Relaxed structures: Fdd2 Ag2O3(010) on R-3c Ga2O3(01-12)

3 cells of Ag2O3(010) on 2 of Ga2O3(01-12), with [10-3] along [20-2-1]; the film is strained by −2.1% and −4.8% in the plane and +3.2% along its normal. The learned potential PET-MAD placed the film on the substrate, for up to three pairs of terminations. DFT then relaxed up to 6 Å on each side of the interface, with the rest of the substrate held and the rest of the film rigid, and the same atoms of each slab alone.

The interface (42 Ag, 40 Ga and 123 O atoms), relaxed in r2SCAN+rVV10:
205
Lattice="4.9855 5.3197 0 -4.9855 5.3197 0 0 0 53.76" pbc="T T F"
O 0.734 3.525 6.709
O -3.223 6.185 6.708
O 1.763 6.185 6.708
O 0.734 8.844 6.709
Ga 2.32 2.64 7.134
Ga -4.808 5.299 7.133
Ga 0.178 5.299 7.133
Ga 2.32 7.96 7.134
O -0.957 1.434 7.698
O -1.532 4.095 7.697
O 3.454 4.095 7.697
O -0.957 6.754 7.698
Ga -0.043 2.933 8.509
Ga -2.447 5.594 8.509
Ga 2.539 5.594 8.509
Ga -0.043 8.253 8.509
O 1.713 2.186 8.941
O -4.201 4.846 8.94
O 0.785 4.846 8.94
O 1.713 7.506 8.941
O -0.766 3.087 10.294
O -1.725 5.749 10.294
O 3.261 5.749 10.294
O -0.766 8.406 10.294
Ga 0.003 4.985 10.664
Ga -2.495 7.646 10.666
Ga 2.491 7.646 10.666
Ga 0.003 10.305 10.664
O 0.98 1.133 11.423
O -3.473 3.793 11.423
O 1.513 3.793 11.423
O 0.98 6.453 11.423
Ga 0 2.605 12.187
Ga -2.493 5.265 12.187
Ga 2.493 5.265 12.187
Ga 0 7.925 12.187
O -0.756 4.502 12.524
O -1.736 7.162 12.524
O 3.249 7.162 12.524
O -0.756 9.822 12.524
O 0.756 2.76 13.952
O -3.249 5.42 13.952
O 1.736 5.42 13.952
O 0.756 8.08 13.952
Ga 0 4.657 14.289
Ga -2.493 7.317 14.289
Ga 2.493 7.317 14.289
Ga 0 9.977 14.289
O -1.513 3.469 15.053
O -0.98 6.129 15.053
O 4.005 6.129 15.053
O -1.513 8.789 15.053
Ga 0 2.281 15.818
Ga -2.493 4.941 15.818
Ga 2.493 4.941 15.818
Ga 0 7.601 15.818
O 0.756 4.178 16.155
O -3.249 6.838 16.155
O 1.736 6.838 16.155
O 0.756 9.498 16.155
O -0.756 2.437 17.583
O -1.736 5.097 17.583
O 3.249 5.097 17.583
O -0.756 7.757 17.583
Ga 0 4.333 17.92
Ga -2.493 6.993 17.92
Ga 2.493 6.993 17.92
Ga 0 9.653 17.92
O 1.521 3.152 18.674
O -4.005 5.813 18.652
O 0.98 5.798 18.701
O 1.506 8.449 18.673
Ga 0.007 1.957 19.409
Ga -2.493 4.602 19.43
Ga 2.49 4.601 19.476
Ga -0.002 7.275 19.454
O -0.753 3.847 19.783
O -1.724 6.516 19.806
O 3.257 6.513 19.766
O -0.758 9.167 19.795
O 0.793 2.146 21.141
O -3.254 4.721 21.124
O 0.759 7.405 21.245
O 1.732 4.8 21.268
Ga 0.021 4.014 21.535
Ga 2.502 6.684 21.496
Ga -2.466 6.617 21.581
Ga 0.023 9.347 21.558
O -0.958 5.422 22.346
O 3.953 5.501 22.267
O -1.48 2.753 22.368
O -1.503 8.195 22.372
Ga 0.12 1.548 22.872
Ga -0.072 7.028 23.076
Ga -2.39 4.301 23.23
Ga 2.505 4.386 23.318
O -3.249 6.044 23.261
O 0.845 8.83 23.408
O 0.888 3.27 23.532
O 1.437 6.01 23.694
O 3.719 5.115 24.758
O -0.946 7.041 24.841
O -1.367 3.936 24.855
Ag 0.194 9.21 25.333
Ag 0.106 2.563 25.362
Ag 0.369 5.72 25.466
O -3.567 6.5 25.927
O 1.617 4.376 26.108
O 1.568 8.067 26.088
Ag -2.076 7.59 26.539
Ag -2.188 4.155 26.64
Ag 2.935 5.736 26.578
O -0.787 1.923 27.041
O -0.736 5.481 27.126
O -0.715 8.972 27.121
O 1.794 2.761 28.197
O 1.799 6.304 28.214
O -3.25 4.572 28.28
Ag 0.413 1.384 28.654
Ag 0.408 4.929 28.711
Ag 0.404 8.454 28.715
O -0.908 3.626 29.33
O 4.09 5.409 29.301
O -0.903 7.151 29.344
Ag 2.764 3.141 29.94
Ag 2.773 6.699 29.934
Ag -2.225 4.924 29.965
O 1.403 4.548 30.416
O -3.583 6.322 30.416
O 1.403 8.095 30.416
O -1.09 1.887 31.55
O -1.09 5.434 31.55
O -1.09 8.98 31.55
Ag 0.276 0.469 32.021
Ag 0.276 4.016 32.021
Ag 0.276 7.562 32.021
O 1.602 2.715 32.651
O -3.383 4.488 32.651
O 1.602 6.262 32.651
Ag -2.075 2.255 33.277
Ag 2.91 4.029 33.277
Ag -2.075 5.802 33.277
O -0.731 3.683 33.746
O 4.255 5.456 33.746
O -0.731 7.23 33.746
O 1.762 4.571 34.875
O -3.224 6.344 34.875
O 1.762 8.117 34.875
Ag 0.418 3.144 35.346
Ag -4.568 4.917 35.346
Ag 0.418 6.691 35.346
O -0.888 1.83 35.971
O -0.888 5.376 35.971
O -0.888 8.923 35.971
Ag -2.216 3.13 36.599
Ag 2.77 4.903 36.599
Ag -2.216 6.677 36.599
O 1.403 2.775 37.069
O -3.583 4.548 37.069
O 1.403 6.322 37.069
O -1.09 3.66 38.204
O 3.895 5.434 38.204
O -1.09 7.207 38.204
Ag 0.276 2.243 38.675
Ag 0.276 5.789 38.675
Ag 0.276 9.336 38.675
O 1.602 4.488 39.304
O -3.383 6.262 39.304
O 1.602 8.035 39.304
Ag -2.075 4.029 39.93
Ag 2.91 5.802 39.93
Ag -2.076 7.575 39.93
O -0.731 1.91 40.399
O -0.731 5.456 40.399
O -0.731 9.003 40.399
O 1.762 2.798 41.528
O -3.224 4.571 41.528
O 1.762 6.344 41.528
Ag 0.423 1.369 42.004
Ag 0.423 4.915 42.004
Ag 0.423 8.462 42.004
O -0.905 3.616 42.591
O 4.08 5.389 42.591
O -0.905 7.163 42.591
Ag 2.777 3.159 43.251
Ag -2.209 4.932 43.251
Ag 2.777 6.706 43.251
O 1.409 4.56 43.755
O -3.577 6.334 43.755
O 1.409 8.107 43.755
O -1.06 1.984 44.761
O -1.06 5.53 44.761
O -1.06 9.077 44.761
Ag 0.207 0.596 45.396
Ag 0.207 4.142 45.396
Ag 0.207 7.689 45.396
O 1.534 2.892 46.297
O -3.451 4.665 46.297
O 1.534 6.439 46.297
Ag -2.17 2.592 46.627
Ag 2.815 4.366 46.627
Ag -2.17 6.139 46.627
O -0.941 4.118 47.031
O 4.045 5.891 47.031
O -0.941 7.664 47.031

The strained slab of Fdd2 Ag2O3(010) alone (42 Ag and 63 O atoms), relaxed in r2SCAN+rVV10:
105
Lattice="4.9855 5.3197 0 -4.9855 5.3197 0 0 0 35.84" pbc="T T F"
O -0.903 4.01 6.894
O 4.084 5.784 6.894
O -0.903 7.556 6.894
Ag 0.342 2.53 7.314
Ag 0.342 6.077 7.314
Ag 0.342 9.624 7.314
O 1.613 4.64 7.706
O -3.373 6.413 7.707
O 1.612 8.186 7.707
Ag -2.025 4.148 8.512
Ag 2.96 5.922 8.512
Ag -2.025 7.695 8.512
O -0.752 1.981 9.133
O -0.752 5.527 9.133
O -0.752 9.074 9.133
O 1.784 2.782 10.141
O -3.201 4.555 10.141
O 1.784 6.328 10.141
Ag 0.411 1.408 10.66
Ag 0.411 4.955 10.66
Ag 0.411 8.501 10.66
O -0.886 3.652 11.308
O 4.099 5.426 11.308
O -0.886 7.199 11.308
Ag 2.766 3.168 11.887
Ag -2.219 4.942 11.887
Ag 2.766 6.715 11.887
O 1.412 4.563 12.364
O -3.573 6.336 12.364
O 1.412 8.109 12.364
O -1.081 1.902 13.498
O -1.081 5.448 13.498
O -1.081 8.995 13.498
Ag 0.285 0.484 13.97
Ag 0.285 4.03 13.97
Ag 0.285 7.577 13.97
O 1.611 2.729 14.599
O -3.374 4.503 14.599
O 1.611 6.276 14.599
Ag -2.066 2.27 15.225
Ag 2.919 4.043 15.225
Ag -2.066 5.816 15.225
O -0.721 3.697 15.694
O 4.264 5.471 15.694
O -0.721 7.244 15.694
O 1.771 4.585 16.823
O -3.215 6.359 16.823
O 1.771 8.132 16.823
Ag 0.427 3.158 17.294
Ag -4.558 4.932 17.294
Ag 0.427 6.705 17.294
O -0.879 1.844 17.92
O -0.879 5.39 17.92
O -0.879 8.937 17.92
Ag -2.206 3.144 18.547
Ag 2.779 4.918 18.547
Ag -2.206 6.691 18.547
O 1.412 2.789 19.018
O -3.573 4.563 19.018
O 1.412 6.336 19.018
O -1.081 3.675 20.152
O 3.905 5.448 20.152
O -1.081 7.221 20.152
Ag 0.285 2.257 20.623
Ag 0.285 5.803 20.623
Ag 0.285 9.35 20.623
O 1.611 4.503 21.253
O -3.374 6.276 21.253
O 1.611 8.049 21.253
Ag -2.066 4.043 21.879
Ag 2.919 5.816 21.879
Ag -2.066 7.589 21.879
O -0.721 1.924 22.348
O -0.721 5.471 22.348
O -0.721 9.017 22.348
O 1.771 2.812 23.477
O -3.215 4.585 23.477
O 1.771 6.359 23.477
Ag 0.433 1.383 23.952
Ag 0.433 4.929 23.952
Ag 0.433 8.476 23.952
O -0.896 3.631 24.54
O 4.09 5.404 24.54
O -0.896 7.177 24.54
Ag 2.786 3.173 25.199
Ag -2.199 4.947 25.199
Ag 2.786 6.72 25.199
O 1.418 4.575 25.704
O -3.567 6.348 25.704
O 1.418 8.121 25.704
O -1.05 1.998 26.709
O -1.05 5.545 26.709
O -1.05 9.091 26.709
Ag 0.217 0.61 27.345
Ag 0.217 4.157 27.345
Ag 0.217 7.703 27.345
O 1.544 2.907 28.245
O -3.442 4.68 28.245
O 1.544 6.453 28.245
Ag -2.161 2.607 28.576
Ag 2.825 4.38 28.576
Ag -2.161 6.153 28.576
O -0.931 4.132 28.979
O 4.054 5.905 28.979
O -0.931 7.679 28.979
